Relaxed crystal structures

La3Ni2Sn7 (Cmmm), relaxed in r2SCAN:
{"group": "Cmmm", "cell": {"a": 4.578, "b": 28.69, "c": 4.561}, "sites": [["La", "2a", 0, 0, 0], ["La", "4i", 0, 0.1802, 0], ["Ni", "4j", 0, 0.3657, 0.5], ["Sn", "2c", 0.5, 0, 0.5], ["Sn", "4i", 0, 0.4097, 0], ["Sn", "4j", 0, 0.0909, 0.5], ["Sn", "4j", 0, 0.2798, 0.5]]}

La3RuSn6 (Cmcm), relaxed in r2SCAN:
{"group": "Cmcm", "cell": {"a": 4.765, "b": 17.205, "c": 13.492}, "sites": [["La", "4c", 0, 0.1023, 0.25], ["La", "8f", 0, 0.1012, 0.5919], ["Ru", "4c", 0, 0.2999, 0.25], ["Sn", "4c", 0, 0.4539, 0.25], ["Sn", "8f", 0, 0.4367, 0.5787], ["Sn", "4c", 0, 0.7355, 0.25], ["Sn", "8f", 0, 0.7515, 0.5668]]}

LaRhSn (C2/m), relaxed in r2SCAN:
{"group": "C2/m", "cell": {"a": 11.929, "b": 4.747, "c": 5.292, "beta": 101.68}, "sites": [["La", "4i", 0.1287, 0, 0.821], ["Rh", "4i", 0.1944, 0, 0.3459], ["Sn", "4i", 0.4086, 0, 0.6815]]}

La2YNi3Sn3 (C2/m), relaxed in r2SCAN:
{"group": "C2/m", "cell": {"a": 11.745, "b": 4.325, "c": 16.046, "beta": 96.34}, "sites": [["La", "4i", 0.1089, 0, 0.2648], ["La", "4i", 0.1263, 0, 0.6086], ["Y", "4i", 0.1308, 0, 0.9395], ["Ni", "4i", 0.2057, 0, 0.1118], ["Ni", "4i", 0.2147, 0, 0.4569], ["Ni", "4i", 0.2301, 0, 0.7944], ["Sn", "4i", 0.3867, 0, 0.2201], ["Sn", "4i", 0.4015, 0, 0.5635], ["Sn", "4i", 0.4088, 0, 0.9078]]}

SrLa2Ni3Sn3 (C2/m), relaxed in r2SCAN:
{"group": "C2/m", "cell": {"a": 11.94, "b": 4.378, "c": 16.551, "beta": 96.35}, "sites": [["La", "4i", 0.1126, 0, 0.2753], ["La", "4i", 0.1236, 0, 0.6039], ["Sr", "4i", 0.1185, 0, 0.939], ["Ni", "4i", 0.206, 0, 0.1384], ["Ni", "4i", 0.2133, 0, 0.4602], ["Ni", "4i", 0.218, 0, 0.7838], ["Sn", "4i", 0.3924, 0, 0.2316], ["Sn", "4i", 0.3993, 0, 0.5615], ["Sn", "4i", 0.3959, 0, 0.8904]]}
